Relaxed structures from a DFT study of the reaction SiH3CH3* → SiH2CH3* + H* on Si-terminated tetragonal MoSi2(112) precovered with 14.5 F per nm²

They can include metastable forms and reference structures, such as a clean host or a free molecule. Learned potentials proposed many of the starting structures, and made any amorphous part.

A slab (F18Mo24Si60), relaxed in rev-vdW-DF2 with the first 48 atoms held:
102
Lattice="12.8556 0 0 -3.222 9.6417 0 0 0 27.5" pbc="T T F"
Si 3.178 3.18 6
Si 9.606 3.18 6
Si -0.039 6.394 6
Si 6.389 6.394 6
Si 3.172 9.608 6
Si 9.6 9.608 6
Si 5.609 2.397 6.673
Si 12.036 2.397 6.673
Si 2.392 5.611 6.673
Si 8.82 5.611 6.673
Si -0.825 8.825 6.673
Si 5.603 8.825 6.673
Mo 1.581 1.583 7.321
Mo 8.009 1.583 7.321
Mo 4.793 4.797 7.321
Mo 11.22 4.797 7.321
Mo 1.576 8.011 7.321
Mo 8.004 8.011 7.321
Si 3.982 0.769 7.968
Si 10.41 0.769 7.968
Si 0.765 3.983 7.968
Si 7.193 3.983 7.968
Si 3.977 7.197 7.968
Si 10.404 7.197 7.968
Si 3.196 3.199 8.641
Si 9.624 3.199 8.641
Si -0.02 6.413 8.641
Si 6.407 6.413 8.641
Si 3.191 9.627 8.641
Si 9.619 9.627 8.641
Mo 5.597 2.385 9.289
Mo 12.024 2.385 9.289
Mo 2.38 5.599 9.289
Mo 8.808 5.599 9.289
Mo -0.836 8.813 9.289
Mo 5.591 8.813 9.289
Si 1.57 1.571 9.937
Si 7.997 1.571 9.937
Si 4.781 4.785 9.937
Si 11.209 4.785 9.937
Si 1.564 7.999 9.937
Si 7.992 7.999 9.937
Si 4 0.787 10.609
Si 10.428 0.787 10.609
Si 0.784 4.001 10.609
Si 7.212 4.001 10.609
Si 3.995 7.215 10.609
Si 10.423 7.215 10.609
Mo 3.186 3.186 11.233
Mo 9.593 3.174 11.231
Mo -0.036 6.406 11.236
Mo 6.391 6.377 11.224
Mo 3.178 9.613 11.222
Mo 9.595 9.611 11.243
Si 5.558 2.364 11.89
Si 2.341 5.596 11.917
Si 5.626 8.706 11.856
Si 11.971 2.381 12.024
Si -0.863 8.793 12.037
Si 8.768 5.54 12.056
Si 7.978 1.61 12.441
Si 8.029 8 12.446
Si 1.6 1.611 12.477
Si -1.616 4.847 12.483
Si 4.802 4.789 12.465
Si 1.631 8.077 12.507
Mo 4.051 0.831 13.167
Mo 10.389 0.795 13.248
Mo 0.817 4.061 13.172
Mo 3.981 7.158 13.161
Mo 7.16 3.942 13.254
Mo 10.421 7.261 13.264
Si 2.832 2.852 14.122
Si 5.175 9.216 14.145
Si -0.444 5.988 14.319
Si 2.836 9.287 14.328
Si 8.814 9.027 14.425
Si 5.661 2.339 14.5
Si 8.805 2.518 14.544
Si 2.307 5.756 14.521
Si 5.527 5.786 14.549
F 0.849 7.035 14.946
F -0.071 2.995 15.007
F 9.46 6.13 15.043
F -0.011 9.513 15.027
Si 11.378 2.115 15.083
Si 8.056 5.243 15.118
Si -1.461 8.689 15.09
F 0.886 0.485 15.277
F 10.351 3.506 15.307
F 7.028 6.667 15.342
F 2.715 2.701 15.731
F -0.86 5.476 15.794
F 2.546 8.997 15.896
F 8.43 2.002 16.03
F 5.116 5.206 15.996
F 8.569 8.589 15.959
F 5.573 2.306 16.101
F 2.456 5.494 16.094
F 11.443 1.645 16.598
F 8.121 4.787 16.638
F -1.412 8.153 16.582
